Relaxed crystal structures

Mg2ZrIn4 (I4/mmm), relaxed in r2SCAN+rVV10:
{"group": "I4/mmm", "cell": {"a": 6.317, "c": 8.342}, "sites": [["Mg", "4c", 0, 0.5, 0], ["Zr", "2a", 0, 0, 0], ["In", "8f", 0.25, 0.25, 0.25]]}

Mg2ZrTe4 (Cmmm), relaxed in r2SCAN+rVV10:
{"group": "Cmmm", "cell": {"a": 8.385, "b": 11.843, "c": 4.108}, "sites": [["Zr", "2a", 0, 0, 0], ["Mg", "4f", 0.25, 0.25, 0.5], ["Te", "4h", 0.2487, 0, 0.5], ["Te", "4i", 0, 0.2481, 0]]}

ZrGe2Te4 (Cmmm), relaxed in r2SCAN+rVV10:
{"group": "Cmmm", "cell": {"a": 8.424, "b": 11.765, "c": 4.124}, "sites": [["Zr", "2a", 0, 0, 0], ["Ge", "4f", 0.25, 0.25, 0.5], ["Te", "4h", 0.2473, 0, 0.5], ["Te", "4i", 0, 0.2493, 0]]}

Mg2ZrTe4 (P2/m), relaxed in r2SCAN+rVV10:
{"group": "P2/m", "cell": {"a": 7.186, "b": 4.099, "c": 6.819, "beta": 90.86}, "sites": [["Zr", "1a", 0, 0, 0], ["Mg", "1e", 0.5, 0.5, 0], ["Mg", "1h", 0.5, 0.5, 0.5], ["Te", "2m", 0.3324, 0, 0.2542], ["Te", "2n", 0.8421, 0.5, 0.248]]}

Sc2ZrTe4 (Cmmm), relaxed in r2SCAN+rVV10:
{"group": "Cmmm", "cell": {"a": 8.349, "b": 11.477, "c": 4.046}, "sites": [["Zr", "2a", 0, 0, 0], ["Sc", "4f", 0.25, 0.25, 0.5], ["Te", "4h", 0.2557, 0, 0.5], ["Te", "4i", 0, 0.259, 0]]}

Sc2ZrTe4 (P21/m), relaxed in r2SCAN+rVV10:
{"group": "P2_1/m", "cell": {"a": 7.118, "b": 4.034, "c": 13.787, "beta": 99.79}, "sites": [["Zr", "2e", 0.7938, 0.25, -0.0008], ["Sc", "2e", 0.8272, 0.25, 0.2488], ["Sc", "2e", 0.2572, 0.25, 0.5032], ["Te", "2e", 0.1392, 0.25, 0.1418], ["Te", "2e", 0.6185, 0.75, 0.1168], ["Te", "2e", 0.534, 0.25, 0.3714], ["Te", "2e", 0.0426, 0.75, 0.3749]]}

Sc2ZrTe4 (P21/m), relaxed in PBEsol:
{"group": "P2_1/m", "cell": {"a": 7.024, "b": 3.962, "c": 13.644, "beta": 99.7}, "sites": [["Zr", "2e", 0.7921, 0.25, -0.0006], ["Sc", "2e", 0.8247, 0.25, 0.2547], ["Sc", "2e", 0.2563, 0.25, 0.5064], ["Te", "2e", 0.1385, 0.25, 0.143], ["Te", "2e", 0.6163, 0.75, 0.1186], ["Te", "2e", 0.5248, 0.25, 0.3688], ["Te", "2e", 0.0502, 0.75, 0.374]]}

ZrSn2Te4 (Pbam), relaxed in r2SCAN+rVV10:
{"group": "Pbam", "cell": {"a": 8.302, "b": 13.811, "c": 4.159}, "sites": [["Zr", "2a", 0, 0, 0], ["Sn", "4h", 0.165, 0.345, 0.5], ["Te", "4h", 0.236, 0.0498, 0.5], ["Te", "4g", 0.4007, 0.2967, 0]]}

Ca2ZrTe4 (Pbam), relaxed in r2SCAN+rVV10:
{"group": "Pbam", "cell": {"a": 7.863, "b": 13.37, "c": 4.289}, "sites": [["Zr", "2a", 0, 0, 0], ["Ca", "4h", 0.1025, 0.3195, 0.5], ["Te", "4h", 0.2451, 0.0454, 0.5], ["Te", "4g", 0.3874, 0.2939, 0]]}

Cr2ZrTe4 (P21/m), relaxed in r2SCAN+rVV10:
{"group": "P2_1/m", "cell": {"a": 6.9, "b": 3.987, "c": 13.034, "beta": 90.66}, "sites": [["Zr", "2e", 0.7645, 0.25, -0.0017], ["Cr", "2e", 0.7525, 0.25, 0.2608], ["Cr", "2e", 0.7329, 0.25, 0.5078], ["Te", "2e", 0.0893, 0.25, 0.1422], ["Te", "2e", 0.5837, 0.75, 0.1333], ["Te", "2e", 0.4189, 0.25, 0.3769], ["Te", "2e", 0.912, 0.75, 0.3871]]}

Mn2ZrTe4 (P21/m), relaxed in r2SCAN+rVV10:
{"group": "P2_1/m", "cell": {"a": 6.943, "b": 3.999, "c": 13.224, "beta": 90.74}, "sites": [["Zr", "2e", 0.7634, 0.25, -0.0001], ["Mn", "2e", 0.7568, 0.25, 0.2676], ["Mn", "2e", 0.7193, 0.25, 0.5043], ["Te", "2e", 0.0905, 0.25, 0.1384], ["Te", "2e", 0.5827, 0.75, 0.1316], ["Te", "2e", 0.4136, 0.25, 0.3692], ["Te", "2e", 0.9202, 0.75, 0.3851]]}

Cr2ZrTe4 (P31m), relaxed in r2SCAN+rVV10:
{"group": "P31m", "cell": {"a": 6.908, "c": 13.025}, "sites": [["Zr", "1a", 0, 0, -0.001], ["Zr", "2b", "1/3", "2/3", -0.0035], ["Cr", "1a", 0, 0, 0.2546], ["Cr", "1a", 0, 0, 0.4992], ["Cr", "2b", "1/3", "2/3", 0.4873], ["Cr", "2b", "1/3", "2/3", 0.735], ["Te", "3c", 0.3392, 0, 0.1343], ["Te", "3c", 0.6715, 0, 0.3769], ["Te", "3c", 0.3379, 0, 0.612], ["Te", "3c", 0.6723, 0, 0.8581]]}

Cr2ZrTe4 (C2/m), relaxed in r2SCAN+rVV10:
{"group": "C2/m", "cell": {"a": 14.909, "b": 3.978, "c": 7.104, "beta": 119.12}, "sites": [["Cr", "4i", 0.257, 0, 0.2373], ["Zr", "2a", 0, 0, 0], ["Te", "4i", 0.1261, 0, 0.7954], ["Te", "4i", 0.3641, 0, 0.6944]]}

Cr2ZrTe4 (P-3m1), relaxed in r2SCAN+rVV10:
{"group": "P-3m1", "cell": {"a": 3.943, "c": 13.111}, "sites": [["Zr", "1a", 0, 0, 0], ["Cr", "2c", 0, 0, 0.2679], ["Te", "2d", "1/3", "2/3", 0.1405], ["Te", "2d", "1/3", "2/3", 0.6223]]}

Cr2ZrTe4 (Cm), relaxed in r2SCAN+rVV10:
{"group": "Cm", "cell": {"a": 15.05, "b": 3.983, "c": 7.01, "beta": 119.42}, "sites": [["Cr", "2a", 0, 0, 0], ["Zr", "2a", 0.2539, 0, 0.2281], ["Cr", "2a", 0.7431, 0, 0.7801], ["Te", "2a", 0.1119, 0, 0.7775], ["Te", "2a", 0.3645, 0, 0.7228], ["Te", "2a", 0.8896, 0, 0.2303], ["Te", "2a", 0.6307, 0, 0.3106]]}
